Relaxed structures from a DFT study of Fe on Cd's site at the coherent twin boundary on (111) in CdTe (F-43m)

They can include metastable forms and reference structures, such as a clean host or a free molecule. Learned potentials proposed many of the starting structures, and made any amorphous part.

A guest at one site (Cd119FeTe120, charge +1, net moment 5 μB), relaxed in r2SCAN:
240
Lattice="13.9106 -8.0313 0 0 16.0625 0 0 0 37.8799" pbc="T T T"
Cd 9.273 0 -0.003
Cd 4.637 8.031 -0.003
Te 6.956 -4.016 2.835
Te 11.592 -4.015 2.833
Te 0 0 2.835
Te 4.637 0 2.833
Te 9.273 0 2.844
Te 2.319 4.016 2.833
Te 6.955 4.015 2.835
Te 11.592 4.015 2.833
Te 0 8.032 2.835
Te 4.637 8.031 2.844
Te 9.273 8.031 2.833
Te 2.318 12.046 2.833
Cd 9.275 -5.355 3.773
Cd 2.32 -1.339 3.768
Cd 6.952 -1.34 3.777
Cd 11.595 -1.34 3.777
Cd 0 2.678 3.768
Cd 4.636 2.677 3.773
Cd 9.273 2.68 3.777
Cd 2.315 6.691 3.777
Cd 6.958 6.691 3.777
Cd 11.591 6.692 3.768
Cd 0 10.709 3.773
Cd 4.637 10.712 3.777
Te 9.274 -5.354 6.623
Te 2.318 -1.338 6.621
Te 6.946 -1.341 6.628
Te 11.599 -1.346 6.628
Te 0 2.676 6.621
Te 4.637 2.677 6.622
Te 9.277 2.687 6.628
Te 2.312 6.686 6.628
Te 6.965 6.69 6.628
Te 11.593 6.693 6.621
Te 0 10.708 6.622
Te 4.634 10.718 6.628
Cd 11.594 -6.694 7.554
Cd 4.627 -2.671 7.587
Cd 9.271 -2.674 7.556
Cd 2.317 1.338 7.554
Cd 6.959 1.34 7.555
Cd 11.591 1.335 7.555
Cd 0 5.342 7.587
Cd 4.64 5.357 7.555
Cd 9.284 5.36 7.587
Cd 2.32 9.366 7.555
Cd 6.951 9.371 7.556
Cd 0 13.387 7.554
Te 11.582 -6.687 10.42
Te 9.261 -2.67 10.411
Te 2.329 1.344 10.42
Te 6.968 1.346 10.411
Te 11.593 1.324 10.411
Te 4.649 5.361 10.411
Te 2.318 9.356 10.411
Te 6.943 9.377 10.411
Te 0 13.374 10.42
Te 4.609 -2.661 10.452
Te 0 5.322 10.452
Te 9.302 5.37 10.452
Cd 9.255 -5.343 11.341
Cd 4.655 2.688 11.341
Cd 0 10.687 11.341
Cd 11.587 -1.35 11.355
Cd 2.285 -1.319 11.364
Cd 6.948 -1.327 11.355
Cd 0 2.638 11.364
Cd 9.287 2.678 11.355
Cd 2.324 6.681 11.355
Cd 6.963 6.703 11.355
Cd 11.626 6.712 11.365
Cd 4.624 10.709 11.355
Te 9.267 -5.35 14.186
Te 11.597 -1.37 14.2
Te 6.926 -1.327 14.2
Te 4.644 2.681 14.186
Te 9.299 2.698 14.2
Te 2.314 6.661 14.2
Te 6.986 6.705 14.2
Te 0 10.701 14.186
Te 4.612 10.729 14.2
Te 2.155 -1.243 14.267
Te 0 2.488 14.267
Te 11.756 6.787 14.268
Cd 6.943 -4.009 15.148
Fe 0 0 15.143
Cd 9.274 0 15.139
Cd 6.968 4.023 15.148
Cd 0 8.017 15.148
Cd 4.637 8.031 15.139
Cd 11.584 -4.045 15.157
Cd 4.617 0.022 15.158
Cd 2.328 3.986 15.157
Cd 11.622 4.022 15.157
Cd 9.295 8.054 15.158
Cd 2.289 12.055 15.157
Te 0 -0.001 17.776
Te 6.964 -4.021 17.98
Te 11.605 -4.011 17.982
Te 4.634 -0.013 17.982
Te 9.274 0 17.974
Te 2.306 4.02 17.982
Te 6.947 4.01 17.98
Te 11.582 4.024 17.982
Te 0 8.041 17.98
Te 4.637 8.031 17.974
Te 9.276 8.018 17.982
Te 2.329 12.055 17.982
Cd 11.587 -6.69 18.896
Cd 4.654 -2.687 18.95
Cd 9.273 -2.674 18.938
Cd 2.323 1.341 18.896
Cd 6.959 1.337 18.937
Cd 11.589 1.336 18.937
Cd 9.257 5.344 18.95
Cd 0 5.374 18.95
Cd 4.637 5.358 18.937
Cd 2.322 9.367 18.937
Cd 6.952 9.368 18.937
Cd 0 13.379 18.897
Te 11.613 -6.705 21.725
Te 2.297 1.326 21.725
Te 0 13.41 21.726
Te 4.643 -2.681 21.774
Te 9.282 -2.679 21.765
Te 6.949 1.332 21.765
Te 11.59 1.347 21.765
Te 0 5.361 21.774
Te 4.628 5.352 21.765
Te 9.267 5.35 21.774
Te 2.321 9.378 21.765
Te 6.961 9.363 21.765
Cd 9.291 -5.364 22.699
Cd 2.322 -1.341 22.715
Cd 6.963 -1.344 22.726
Cd 11.592 -1.33 22.726
Cd 0 2.681 22.715
Cd 4.62 2.667 22.699
Cd 9.266 2.672 22.726
Cd 2.318 6.702 22.726
Cd 6.947 6.688 22.726
Cd 11.588 6.69 22.715
Cd 0 10.728 22.699
Cd 4.645 10.703 22.726
Te 9.282 -5.36 25.534
Te 2.316 -1.338 25.544
Te 0 2.675 25.544
Te 4.627 2.671 25.534
Te 11.593 6.693 25.544
Te 0 10.719 25.534
Te 6.957 -1.341 25.555
Te 11.592 -1.336 25.555
Te 9.27 2.676 25.555
Te 2.317 6.696 25.555
Te 6.952 6.69 25.555
Te 4.64 10.707 25.556
Cd 6.965 -4.022 26.504
Cd 11.593 -4.016 26.506
Cd -0.001 0 26.508
Cd 4.636 -0.001 26.506
Cd 9.273 0 26.515
Cd 2.317 4.016 26.506
Cd 6.945 4.009 26.504
Cd 11.591 4.016 26.506
Cd 0 8.042 26.504
Cd 4.636 8.031 26.515
Cd 9.274 8.03 26.506
Cd 2.319 12.047 26.506
Te 6.958 -4.018 29.345
Te 11.592 -4.016 29.346
Te 0 0 29.346
Te 4.636 0 29.346
Te 2.318 4.015 29.345
Te 6.951 4.014 29.344
Te 11.592 4.016 29.346
Te -0.001 8.035 29.344
Te 9.274 8.031 29.346
Te 2.318 12.047 29.346
Te 9.273 0 29.353
Te 4.636 8.031 29.353
Cd 9.275 -5.355 30.301
Cd 2.318 -1.339 30.298
Cd 6.954 -1.341 30.298
Cd 11.594 -1.338 30.298
Cd 0 2.677 30.298
Cd 4.635 2.676 30.301
Cd 9.272 2.679 30.298
Cd 2.316 6.693 30.298
Cd 6.956 6.69 30.298
Cd 11.592 6.692 30.298
Cd 0 10.71 30.301
Cd 4.638 10.71 30.298
Te 9.273 -5.354 33.139
Te 2.318 -1.339 33.136
Te 6.954 -1.339 33.136
Te 11.592 -1.339 33.136
Te -0.001 2.677 33.136
Te 4.637 2.677 33.138
Te 9.273 2.677 33.136
Te 2.317 6.692 33.136
Te 6.955 6.692 33.136
Te 11.592 6.692 33.136
Te -0.001 10.708 33.138
Te 4.636 10.709 33.136
Cd 11.592 -6.693 34.083
Cd 4.636 -2.677 34.084
Cd 9.273 -2.676 34.084
Cd 2.318 1.338 34.083
Cd 6.956 1.338 34.084
Cd 11.591 1.338 34.084
Cd -0.001 5.354 34.083
Cd 4.636 5.355 34.084
Cd 9.273 5.354 34.083
Cd 2.319 9.369 34.084
Cd 6.954 9.369 34.084
Cd 0 13.385 34.083
Te 11.592 -6.693 36.925
Te 4.637 -2.677 36.926
Te 9.273 -2.676 36.927
Te 2.318 1.338 36.925
Te 6.957 1.338 36.927
Te 11.59 1.337 36.927
Te -0.001 5.354 36.926
Te 4.637 5.356 36.927
Te 9.273 5.354 36.926
Te 2.319 9.368 36.927
Te 6.953 9.369 36.927
Te 0 13.385 36.925
Cd 6.955 -4.016 37.869
Cd 11.591 -4.015 37.867
Cd 0 0 37.867
Cd 4.637 0 37.867
Cd 2.318 4.016 37.866
Cd 6.955 4.015 37.868
Cd 11.592 4.015 37.867
Cd 0 8.031 37.868
Cd 9.273 8.031 37.867
Cd 2.318 12.046 37.867

A guest at one site (Cd119FeTe120, charge +1, net moment 5 μB), relaxed in r2SCAN:
240
Lattice="13.9106 -8.0313 0 0 16.0625 0 0 0 37.8799" pbc="T T T"
Cd 11.607 -4.024 0.01
Cd 6.94 4.007 0.01
Cd 2.319 12.065 0.01
Te 6.968 -4.024 2.827
Te 4.646 -0.005 2.839
Te 9.288 -0.007 2.827
Te 2.318 4.027 2.838
Te 11.579 4.007 2.827
Te -0.001 8.047 2.827
Te 4.638 8.047 2.827
Te 9.26 8.025 2.827
Te 13.901 8.026 2.838
Te 11.62 -4.031 2.869
Te 6.928 4 2.869
Te 2.319 12.078 2.869
Cd 2.318 -1.301 3.782
Cd 6.975 -1.35 3.753
Cd 11.605 -1.34 3.773
Cd 0.033 2.658 3.783
Cd 4.604 2.659 3.783
Cd 9.266 2.666 3.774
Cd 13.905 2.689 3.773
Cd 2.319 6.716 3.753
Cd 6.942 6.692 3.773
Cd 11.572 6.681 3.753
Cd 4.643 10.72 3.773
Cd 9.282 10.698 3.773
Te 9.306 -5.367 6.618
Te 11.62 -1.359 6.619
Te 6.965 -1.344 6.598
Te 9.242 2.664 6.619
Te 2.319 6.704 6.598
Te 6.929 6.672 6.618
Te 11.583 6.687 6.598
Te 0.005 10.743 6.618
Te 4.632 10.743 6.619
Te 2.319 -1.148 6.686
Te 0.165 2.582 6.686
Te 4.472 2.582 6.686
Cd 9.287 -2.684 7.571
Cd 4.649 -2.644 7.579
Fe 2.319 1.339 7.571
Cd 6.933 1.312 7.579
Cd 11.593 1.339 7.56
Cd 0.035 5.348 7.579
Cd 4.603 5.349 7.58
Cd 9.261 5.347 7.57
Cd 13.899 5.387 7.58
Cd 11.614 9.343 7.579
Cd 2.319 9.385 7.57
Cd 6.956 9.37 7.56
Te 2.319 1.339 10.205
Te 4.64 -2.674 10.409
Te 9.274 -2.677 10.408
Te 6.954 1.334 10.409
Te 11.593 1.339 10.4
Te 0.005 5.355 10.409
Te 4.632 5.355 10.409
Te 9.274 5.354 10.407
Te 13.908 5.358 10.41
Te 2.319 9.37 10.407
Te 6.956 9.37 10.4
Te 11.594 9.366 10.409
Cd 13.907 -5.352 11.333
Cd 4.641 2.679 11.333
Cd 2.319 14.72 11.333
Cd 9.267 -5.351 11.365
Cd 6.961 -1.342 11.374
Cd 11.586 -1.334 11.365
Cd 9.281 2.681 11.365
Cd 2.319 6.699 11.374
Cd 6.962 6.697 11.365
Cd 11.587 6.69 11.374
Cd 0 10.701 11.365
Cd 4.638 10.7 11.365
Te 2.319 -1.314 14.159
Te 6.961 -1.342 14.199
Te 11.6 -1.34 14.192
Te 0.022 2.665 14.159
Te 4.616 2.664 14.159
Te 9.269 2.671 14.192
Te 13.909 2.684 14.192
Te 2.319 6.699 14.199
Te 6.948 6.691 14.192
Te 11.587 6.69 14.199
Te 4.64 10.716 14.192
Te 9.279 10.703 14.192
Cd 11.608 -4.024 15.126
Cd 4.643 -0.004 15.147
Cd 2.319 4.022 15.147
Cd 6.94 4.007 15.127
Cd 13.905 8.028 15.147
Cd 2.319 12.065 15.126
Cd 6.963 -4.02 15.153
Cd 9.281 -0.005 15.153
Cd 11.585 4.012 15.153
Cd 0.001 8.04 15.153
Cd 4.637 8.04 15.153
Cd 9.267 8.027 15.153
Te 6.959 -4.017 17.983
Te 11.601 -4.021 17.962
Te 0.001 0.001 17.975
Te 4.636 0.001 17.975
Te 9.276 -0.002 17.983
Te 2.319 4.014 17.975
Te 6.947 4.011 17.962
Te 11.589 4.015 17.983
Te 0.001 8.034 17.983
Te 4.636 8.034 17.983
Te 9.272 8.029 17.983
Te 2.319 12.057 17.962
Cd 11.592 -6.693 18.93
Cd 4.638 -2.678 18.931
Cd 9.284 -2.683 18.927
Cd 2.319 1.338 18.932
Cd 6.956 1.338 18.931
Cd 11.592 1.338 18.938
Cd 9.264 5.348 18.927
Cd 0 5.355 18.93
Cd 4.637 5.355 18.931
Cd 2.319 9.381 18.927
Cd 6.955 9.37 18.938
Cd 0 13.385 18.93
Te 11.593 -6.693 21.765
Te 4.636 -2.677 21.765
Te 9.278 -2.68 21.763
Te 2.318 1.338 21.766
Te 6.955 1.338 21.765
Te 11.592 1.338 21.771
Te 0 5.353 21.765
Te 4.637 5.353 21.765
Te 9.27 5.352 21.763
Te 2.319 9.374 21.763
Te 6.955 9.37 21.771
Te 0.001 13.386 21.765
Cd 9.275 -5.355 22.718
Cd 2.318 -1.338 22.718
Cd 6.958 -1.34 22.712
Cd 11.593 -1.34 22.718
Cd 0 2.677 22.717
Cd 4.637 2.677 22.718
Cd 9.272 2.676 22.718
Cd 2.318 6.696 22.712
Cd 6.954 6.692 22.718
Cd 11.589 6.691 22.712
Cd 0 10.71 22.718
Cd 4.637 10.71 22.718
Te 9.274 -5.355 25.556
Te 2.318 -1.337 25.556
Te 6.956 -1.339 25.551
Te 11.593 -1.339 25.556
Te 0.001 2.676 25.555
Te 4.636 2.676 25.556
Te 9.273 2.676 25.556
Te 2.318 6.693 25.551
Te 6.955 6.692 25.556
Te 11.592 6.692 25.551
Te 0 10.709 25.556
Te 4.637 10.709 25.556
Cd 6.956 -4.015 26.506
Cd 11.593 -4.016 26.505
Cd 4.638 -0.001 26.507
Cd 9.273 -0.001 26.506
Cd 2.318 4.017 26.507
Cd 6.954 4.015 26.505
Cd 11.591 4.017 26.506
Cd 0.001 8.031 26.506
Cd 4.635 8.031 26.506
Cd 9.274 8.03 26.506
Cd 13.909 8.03 26.507
Cd 2.318 12.048 26.505
Te 6.956 -4.015 29.354
Te 11.593 -4.017 29.352
Te 4.639 -0.001 29.355
Te 9.273 -0.001 29.353
Te 2.318 4.018 29.355
Te 6.954 4.015 29.352
Te 11.591 4.017 29.353
Te 0.001 8.031 29.353
Te 4.636 8.031 29.354
Te 9.274 8.03 29.353
Te 13.909 8.03 29.355
Te 2.318 12.048 29.352
Cd 9.275 -5.354 30.294
Cd 2.318 -1.338 30.296
Cd 6.957 -1.339 30.303
Cd 11.593 -1.339 30.293
Cd 0.001 2.677 30.296
Cd 4.636 2.677 30.296
Cd 9.273 2.677 30.294
Cd 2.319 6.694 30.303
Cd 6.955 6.692 30.294
Cd 11.591 6.692 30.303
Cd 0 10.709 30.293
Cd 4.637 10.709 30.294
Te 9.276 -5.355 33.139
Te 2.318 -1.339 33.143
Te 6.96 -1.341 33.15
Te 11.594 -1.34 33.139
Te 0 2.677 33.142
Te 4.637 2.677 33.143
Te 9.272 2.676 33.139
Te 2.319 6.697 33.15
Te 6.954 6.691 33.139
Te 11.588 6.69 33.15
Te 0.001 10.711 33.139
Te 4.636 10.711 33.139
Cd 11.592 -6.693 34.082
Cd 4.637 -2.677 34.082
Cd 9.281 -2.681 34.086
Cd 2.318 1.338 34.077
Cd 6.955 1.339 34.082
Cd 11.592 1.338 34.071
Cd 0 5.354 34.082
Cd 4.637 5.354 34.082
Cd 9.267 5.35 34.086
Cd 2.319 9.378 34.085
Cd 6.955 9.37 34.071
Cd 0 13.385 34.082
Te 4.64 -2.678 36.934
Te 9.291 -2.687 36.937
Te 2.319 1.339 36.93
Te 6.957 1.337 36.934
Te 11.592 1.339 36.918
Te 9.257 5.344 36.937
Te 0 5.357 36.933
Te 4.637 5.357 36.934
Te 13.908 5.353 36.934
Te 2.319 9.389 36.937
Te 6.956 9.37 36.918
Te 11.59 9.368 36.934
Cd 6.963 -4.018 37.857
Cd 0 0 37.858
Cd 4.637 0 37.858
Cd 9.28 -0.005 37.857
Cd 2.319 4.016 37.858
Cd 11.585 4.013 37.857
Cd 0.002 8.039 37.857
Cd 4.636 8.04 37.857
Cd 9.268 8.026 37.857

A guest at one site (Cd119FeTe120, charge +1, net moment 5 μB), relaxed in r2SCAN:
240
Lattice="13.9106 -8.0313 0 0 16.0625 0 0 0 37.8799" pbc="T T T"
Te 6.958 -4.006 2.843
Te 11.599 -4.022 2.843
Te 4.637 -0.008 2.832
Te 9.276 -0.001 2.835
Te 2.312 4.02 2.832
Te 6.962 4.02 2.832
Te 11.585 4.009 2.843
Te 0.009 8.029 2.843
Te 4.637 8.034 2.835
Te 9.265 8.029 2.843
Te 13.908 8.03 2.835
Te 2.316 12.056 2.843
Cd 4.637 2.677 3.724
Cd 9.274 -5.354 3.772
Cd 2.315 -1.329 3.784
Cd 6.959 -1.328 3.784
Cd 11.596 -1.34 3.765
Cd 0.007 2.669 3.784
Cd 9.267 2.669 3.784
Cd 2.329 6.691 3.784
Cd 6.945 6.692 3.784
Cd 11.589 6.691 3.765
Cd 0 10.708 3.772
Cd 4.637 10.713 3.765
Te 9.274 -5.354 6.624
Te 2.316 -1.323 6.641
Te 6.958 -1.322 6.641
Te 11.593 -1.339 6.615
Te 0.013 2.667 6.641
Te 4.637 2.677 6.585
Te 9.261 2.667 6.641
Te 2.334 6.687 6.641
Te 6.941 6.687 6.641
Te 11.591 6.692 6.615
Te 0 10.708 6.624
Te 4.637 10.71 6.615
Cd 4.637 -2.678 7.546
Cd 0 5.355 7.547
Cd 9.275 5.355 7.546
Cd 9.279 -2.677 7.564
Cd 11.595 1.334 7.564
Cd 2.345 1.354 7.572
Cd 6.929 1.354 7.572
Cd 4.637 5.324 7.572
Cd 13.905 5.354 7.564
Cd 2.321 9.375 7.564
Cd 6.953 9.375 7.564
Cd 11.59 9.366 7.564
Te 11.622 -6.685 10.414
Te 9.252 -2.655 10.414
Te 13.905 -2.674 10.4
Te 11.562 1.346 10.414
Te 9.279 5.358 10.4
Te 2.327 9.34 10.414
Te 6.947 9.34 10.414
Te 0.022 13.408 10.414
Te 4.637 13.379 10.4
Te 2.482 1.433 10.48
Te 6.792 1.433 10.48
Te 4.637 5.166 10.48
Cd 9.274 -5.354 11.35
Cd 0 10.708 11.35
Cd 2.347 -1.333 11.371
Cd 6.926 -1.332 11.371
Cd 11.583 -1.334 11.367
Cd 0.02 2.699 11.371
Fe 4.637 2.678 11.355
Cd 9.254 2.699 11.371
Cd 2.309 6.665 11.371
Cd 6.965 6.665 11.371
Cd 11.601 6.698 11.367
Cd 4.637 10.698 11.367
Te 4.637 2.677 13.987
Te 9.274 -5.354 14.185
Te 2.308 -1.331 14.195
Te 6.966 -1.33 14.195
Te 11.602 -1.344 14.197
Te 0.002 2.663 14.195
Te 9.272 2.664 14.195
Te 2.331 6.698 14.195
Te 6.943 6.698 14.195
Te 11.583 6.687 14.197
Te 0 10.708 14.185
Te 4.637 10.719 14.197
Cd 4.637 -0.007 15.108
Cd 2.312 4.019 15.108
Cd 6.961 4.019 15.109
Cd 6.96 -4.018 15.151
Cd 11.588 -4.019 15.151
Cd 9.291 -0.01 15.164
Cd 11.596 4.013 15.152
Cd 0.001 8.036 15.151
Cd 9.273 8.037 15.151
Cd 13.894 8.021 15.164
Cd 4.637 8.051 15.164
Cd 2.313 12.045 15.152
Te 4.637 0.025 17.937
Te 2.341 4.003 17.938
Te 6.933 4.003 17.938
Te 6.958 -4.007 17.979
Te 11.598 -4.023 17.979
Te 9.28 -0.004 17.988
Te 11.586 4.008 17.979
Te 0.009 8.029 17.979
Te 4.637 8.038 17.989
Te 9.264 8.029 17.979
Te 13.904 8.027 17.988
Te 2.315 12.056 17.979
Cd 4.637 -2.656 18.911
Cd 9.282 -2.682 18.941
Cd 2.314 1.336 18.929
Cd 6.959 1.336 18.929
Cd 11.6 1.333 18.941
Cd 0.018 5.344 18.911
Cd 9.255 5.344 18.911
Cd 13.902 5.349 18.941
Cd 4.637 5.359 18.929
Cd 2.318 9.38 18.941
Cd 6.955 9.38 18.941
Cd 11.583 9.364 18.941
Te 4.637 -2.666 21.746
Te 0.009 5.348 21.746
Te 9.264 5.348 21.747
Te 9.277 -2.679 21.771
Te 2.32 1.339 21.758
Te 6.954 1.339 21.758
Te 11.595 1.336 21.771
Te 4.637 5.352 21.758
Te 13.907 5.353 21.771
Te 2.319 9.373 21.771
Te 6.954 9.373 21.771
Te 11.589 9.367 21.771
Cd 9.274 -5.354 22.726
Cd 2.318 -1.338 22.715
Cd 6.956 -1.338 22.715
Cd 11.603 -1.345 22.713
Cd 0 2.676 22.715
Cd 4.637 2.677 22.718
Cd 9.273 2.676 22.715
Cd 2.319 6.693 22.715
Cd 6.954 6.693 22.715
Cd 11.581 6.686 22.713
Cd 0 10.708 22.726
Cd 4.637 10.721 22.713
Te 2.318 -1.338 25.549
Te 6.955 -1.338 25.549
Te 11.596 -1.342 25.549
Te 0.001 2.676 25.549
Te 9.272 2.676 25.549
Te 2.319 6.692 25.55
Te 6.954 6.692 25.549
Te 11.587 6.69 25.549
Te 4.637 10.713 25.549
Te 9.274 -5.355 25.559
Te 4.637 2.677 25.551
Te 0 10.708 25.559
Cd 6.955 -4.014 26.509
Cd 11.594 -4.017 26.509
Cd 4.637 0 26.507
Cd 9.276 -0.002 26.502
Cd 2.318 4.015 26.507
Cd 6.955 4.015 26.507
Cd 11.59 4.015 26.509
Cd 0.001 8.03 26.509
Cd 4.637 8.034 26.502
Cd 9.272 8.03 26.509
Cd 13.907 8.029 26.502
Cd 2.319 12.049 26.509
Te -0.001 0 29.346
Te 9.274 0 29.346
Te 4.637 8.032 29.346
Te 6.955 -4.015 29.352
Te 11.593 -4.016 29.352
Te 4.637 -0.001 29.35
Te 2.318 4.016 29.35
Te 6.956 4.016 29.35
Te 11.591 4.015 29.352
Te 0 8.031 29.352
Te 9.273 8.031 29.352
Te 2.319 12.047 29.352
Cd 9.274 -5.354 30.298
Cd 2.317 -1.338 30.298
Cd 6.957 -1.338 30.298
Cd 11.591 -1.338 30.298
Cd 0 2.675 30.298
Cd 4.637 2.677 30.296
Cd 9.274 2.676 30.298
Cd 2.32 6.693 30.298
Cd 6.954 6.693 30.298
Cd 11.593 6.693 30.298
Cd 0 10.708 30.298
Cd 4.637 10.707 30.298
Te 9.274 -5.354 33.14
Te 2.317 -1.339 33.14
Te 6.956 -1.339 33.14
Te 11.591 -1.338 33.139
Te -0.001 2.676 33.14
Te 4.637 2.677 33.138
Te 9.275 2.676 33.14
Te 2.319 6.694 33.14
Te 6.955 6.694 33.14
Te 11.594 6.694 33.139
Te 0 10.708 33.14
Te 4.637 10.707 33.139
Cd 11.591 -6.693 34.084
Cd 4.637 -2.678 34.079
Cd 9.274 -2.678 34.084
Cd 2.319 1.339 34.081
Cd 6.955 1.339 34.081
Cd 11.593 1.339 34.084
Cd -0.001 5.355 34.079
Cd 4.637 5.354 34.081
Cd 9.275 5.355 34.079
Cd 2.318 9.371 34.084
Cd 6.956 9.371 34.084
Cd 0 13.385 34.084
Te 9.277 -2.679 36.931
Te 13.908 -2.675 36.926
Te 2.319 1.339 36.927
Te 6.955 1.339 36.927
Te 11.595 1.337 36.931
Te 4.637 5.354 36.927
Te 9.276 5.356 36.926
Te 13.908 5.353 36.931
Te 2.319 9.373 36.931
Te 6.955 9.373 36.931
Te 11.589 9.368 36.931
Te 4.637 13.382 36.926
Cd 6.956 -4.012 37.872
Cd 11.595 -4.018 37.872
Cd 0 0 37.864
Cd 4.637 -0.004 37.86
Cd 9.274 0 37.864
Cd 2.315 4.018 37.86
Cd 6.959 4.018 37.86
Cd 11.589 4.013 37.872
Cd 0.004 8.03 37.872
Cd 4.637 8.031 37.863
Cd 9.27 8.03 37.872
Cd 2.318 12.051 37.872
